Relaxed structures from a DFT study of gaseous Ni(dmamp); name: (1-dimethylamino-2-methyl-2-propoxo)nickel

They can include metastable forms and fragments. An ion may have rearranged or come apart. Learned potentials proposed many of the starting structures.

The neutral form of Ni(dmamp) (6 C, 14 H, 1 N, 1 Ni and 1 O atoms, doublet), relaxed in ωB97X-D3(BJ):
23
pbc="F F F"
Ni -1.661 0.153 1.495
O -1.411 1.542 0.29
C -0.459 1.079 -0.62
C 0.283 2.278 -1.232
C -1.142 0.289 -1.753
C 0.614 0.233 0.13
N 0.055 -0.808 1.048
C 0.942 -0.993 2.208
C -0.113 -2.102 0.368
H 0.75 2.877 -0.435
H 1.061 1.969 -1.952
H -0.443 2.919 -1.754
H -0.423 -0.183 -2.446
H -1.78 0.977 -2.328
H -1.807 -0.484 -1.338
H 1.166 0.939 0.766
H 1.336 -0.239 -0.563
H 1.036 -0.046 2.757
H 0.516 -1.751 2.881
H 1.948 -1.328 1.893
H 0.867 -2.503 0.044
H -0.579 -2.824 1.055
H -0.755 -1.99 -0.511

The cation of Ni(dmamp) (6 C, 14 H, 1 N, 1 Ni and 1 O atoms, charge +1, triplet), relaxed in ωB97X-D3(BJ):
23
pbc="F F F"
Ni -1.57 0.211 1.544
O -1.485 1.342 0.233
C -0.428 1.019 -0.687
C 0.213 2.327 -1.151
C -1.062 0.285 -1.871
C 0.639 0.192 0.079
N 0.063 -0.784 1.068
C 0.996 -0.965 2.21
C -0.213 -2.107 0.456
H 0.582 2.907 -0.292
H 1.056 2.124 -1.829
H -0.528 2.935 -1.689
H -0.289 -0.062 -2.573
H -1.735 0.969 -2.407
H -1.663 -0.578 -1.551
H 1.245 0.898 0.665
H 1.313 -0.338 -0.613
H 1.166 -0.003 2.713
H 0.568 -1.682 2.924
H 1.963 -1.355 1.854
H 0.728 -2.558 0.101
H -0.664 -2.774 1.205
H -0.897 -2.002 -0.393

The anion of Ni(dmamp) (6 C, 14 H, 1 N, 1 Ni and 1 O atoms, charge -1, triplet), relaxed in ωB97X-D3(BJ):
23
pbc="F F F"
Ni -1.8 0.072 1.563
O -1.354 1.514 0.33
C -0.444 1.076 -0.605
C 0.287 2.278 -1.244
C -1.151 0.29 -1.734
C 0.646 0.221 0.104
N 0.089 -0.807 1.004
C 0.907 -0.964 2.205
C -0.064 -2.105 0.351
H 0.783 2.871 -0.459
H 1.039 1.973 -1.995
H -0.457 2.926 -1.734
H -0.448 -0.18 -2.449
H -1.804 0.983 -2.288
H -1.804 -0.48 -1.297
H 1.211 0.925 0.733
H 1.361 -0.24 -0.611
H 0.957 -0.008 2.744
H 0.437 -1.702 2.873
H 1.938 -1.303 1.958
H 0.924 -2.537 0.077
H -0.584 -2.796 1.031
H -0.668 -2.007 -0.558
